Relaxed point defects in Ba2Bi2O5 (P21/c)

Each is one defect in a periodic cell, named by the atoms that it adds and removes. Nearby atoms may have rearranged, and its site needn't be the most stable one. Unless it was free, the lattice is the bulk crystal's, which may come from another functional.

One interstitial H atom (Ba12Bi12HO30, charge +1), loosely relaxed in r2SCAN:
55
Lattice="1.0898 7.5428 -6.0699 8.5045 0 -6.0986 -6.3249 -7.5428 -6.0413" pbc="T T T"
Bi 3.434 -0.914 -13.817
Ba 5.226 3.212 -13.849
O 0.188 -3.075 -13.722
O 4.771 0.672 -13.688
Bi 1.494 -4.657 -13.524
Ba -0.257 -0.558 -13.442
O 4.508 -2.006 -12.367
O 2.191 0.033 -12.16
O -0.204 -5.439 -11.886
O -0.115 2.07 -11.914
H 8.998 6.706 -11.703
Bi 2.897 -2.843 -10.779
Ba 4.639 0.577 -10.838
Bi 2.905 4.68 -10.788
Ba -2.769 0.558 -10.735
O 7.17 6.925 -10.717
O 4.231 -4.429 -10.641
O -0.394 -0.614 -10.634
O 4.255 3.121 -10.612
Bi 0.955 0.947 -10.482
Ba 6.619 4.371 -10.51
Bi 0.857 -6.395 -10.354
Ba -0.865 -3.136 -10.418
O 4.003 5.817 -9.353
O -3.421 -1.769 -9.308
O 3.97 -1.757 -9.323
O 1.599 -3.869 -9.176
O 1.692 3.881 -9.056
O -5.751 -3.783 -9.04
O -0.662 1.796 -8.884
O 6.73 1.765 -8.897
O -0.672 -5.811 -8.828
Ba 4.17 3.174 -7.788
Bi 2.439 6.49 -7.82
Ba -3.29 -4.372 -7.662
Bi 2.313 -0.924 -7.714
O -0.936 -3.088 -7.599
O 3.637 0.662 -7.585
O -0.913 4.47 -7.559
O -3.768 -6.933 -7.46
Ba 5.98 -0.539 -7.544
Bi 0.413 -4.639 -7.399
Ba -1.367 -0.542 -7.4
Bi 0.419 2.882 -7.433
O 3.446 -2.017 -6.303
O 3.458 5.419 -6.319
O 1.111 -0.046 -6.03
O 1.075 7.393 -6.002
O -1.197 2.035 -5.848
Ba 3.595 0.543 -4.756
Bi 1.837 4.595 -4.648
O -1.499 -0.638 -4.545
Ba -1.906 -3.18 -4.362
Bi -0.14 0.923 -4.396
O 3.165 3.046 -4.431

One interstitial H atom (Ba12Bi12HO30, charge -1), loosely relaxed in r2SCAN:
55
Lattice="1.0898 7.5428 -6.0699 8.5045 0 -6.0986 -6.3249 -7.5428 -6.0413" pbc="T T T"
Bi 3.439 -0.934 -13.752
Ba 5.24 3.234 -13.796
O 0.26 -3.067 -13.608
O 4.771 0.664 -13.613
Bi 1.519 -4.7 -13.483
Ba -0.239 -0.506 -13.412
O 4.573 -2.077 -12.391
O 2.268 -0.175 -11.96
O -0.114 2.002 -11.901
H 8.916 6.854 -11.652
Bi 2.842 4.667 -10.878
Bi 2.908 -2.855 -10.777
Ba 4.652 0.608 -10.789
O 7.25 6.882 -10.802
Ba -2.834 0.554 -10.734
O -0.438 -0.629 -10.551
O 4.282 3.162 -10.621
O 4.251 -4.439 -10.529
Ba -0.906 -3.17 -10.417
Bi 0.931 0.932 -10.419
Ba 6.58 4.42 -10.391
Bi 0.694 -6.34 -10.24
O -3.434 -1.786 -9.309
O 3.99 -1.743 -9.334
O -1.054 -5.878 -9.111
O 1.614 -3.709 -9.134
O 1.666 3.698 -9.15
O 4.287 5.86 -9.123
O -5.754 -3.786 -9.033
O -0.686 1.755 -8.858
O 6.73 1.779 -8.896
Bi 2.569 6.458 -7.873
Ba -3.229 -4.432 -7.794
Bi 2.347 -0.936 -7.778
Ba 4.191 3.207 -7.798
O 3.67 0.671 -7.706
O -0.916 4.47 -7.679
O -0.956 -3.132 -7.606
Ba 6.033 -0.541 -7.537
Bi 0.421 2.883 -7.454
O -3.788 -6.905 -7.363
Ba -1.373 -0.583 -7.434
Bi 0.536 -4.579 -7.276
O 3.494 -1.935 -6.308
O 3.457 5.402 -6.271
O 1.041 0.125 -6.213
O 1.104 7.395 -6.008
O 6.115 2.094 -5.898
O -1.228 2.109 -5.818
Ba 3.575 0.508 -4.81
Bi 1.778 4.646 -4.685
O -1.485 -0.633 -4.593
O 3.057 3.041 -4.561
Bi -0.127 0.94 -4.45
Ba -1.903 -3.215 -4.429

One interstitial H atom (Ba12Bi12HO30, atomic moments summing to 0.7 μB), loosely relaxed in r2SCAN:
55
Lattice="1.0898 7.5428 -6.0699 8.5045 0 -6.0986 -6.3249 -7.5428 -6.0413" pbc="T T T"
Bi 3.324 -0.894 -13.835
O 0.175 -3.088 -13.712
Ba 5.203 3.169 -13.748
O 4.735 0.623 -13.568
Bi 1.459 -4.713 -13.525
Ba -0.309 -0.554 -13.495
O -2.895 -1.999 -12.328
O 9.575 7.522 -12.164
O 2.175 -0.008 -12.098
O -0.102 2.063 -11.907
Ba -2.838 0.537 -10.752
Bi 2.926 -2.899 -10.695
Ba 4.565 0.65 -10.718
Bi 2.879 4.717 -10.721
O 6.955 6.912 -10.711
O -0.447 -0.633 -10.639
O 4.228 3.156 -10.591
Bi 0.914 -6.621 -10.478
O 4.261 -4.469 -10.475
Ba -0.82 -3.207 -10.471
Bi 0.932 0.901 -10.466
Ba 6.599 4.361 -10.469
O -3.463 -1.769 -9.264
O 3.961 -1.74 -9.262
O 3.969 5.837 -9.318
O 1.652 -3.739 -9.134
O 1.679 3.762 -8.991
O -0.738 -5.779 -8.873
O 6.658 1.712 -8.897
O -0.649 1.755 -8.837
Ba -3.282 -4.317 -7.741
O -0.904 -3.105 -7.663
Bi 2.295 -0.928 -7.723
Ba 4.125 3.216 -7.723
Bi 2.319 6.636 -7.712
O 3.61 0.669 -7.562
O -3.767 -6.855 -7.514
Bi 0.386 -4.702 -7.456
Ba -1.373 -0.56 -7.503
O -0.934 4.409 -7.49
Ba 5.984 -0.575 -7.424
Bi 0.415 2.824 -7.354
O 3.354 -2.037 -6.274
O -3.583 -2.025 -6.08
O 1.033 -0.007 -6.069
O 6.121 2.051 -5.921
O -1.299 1.987 -5.831
H -2.92 -1.498 -5.578
O -1.637 -0.726 -4.654
Ba 3.515 0.588 -4.729
Bi 1.783 4.685 -4.676
O 3.151 3.132 -4.543
Bi -0.254 0.842 -4.41
Ba -1.836 -3.337 -4.225
O 0.526 3.62 -3.134
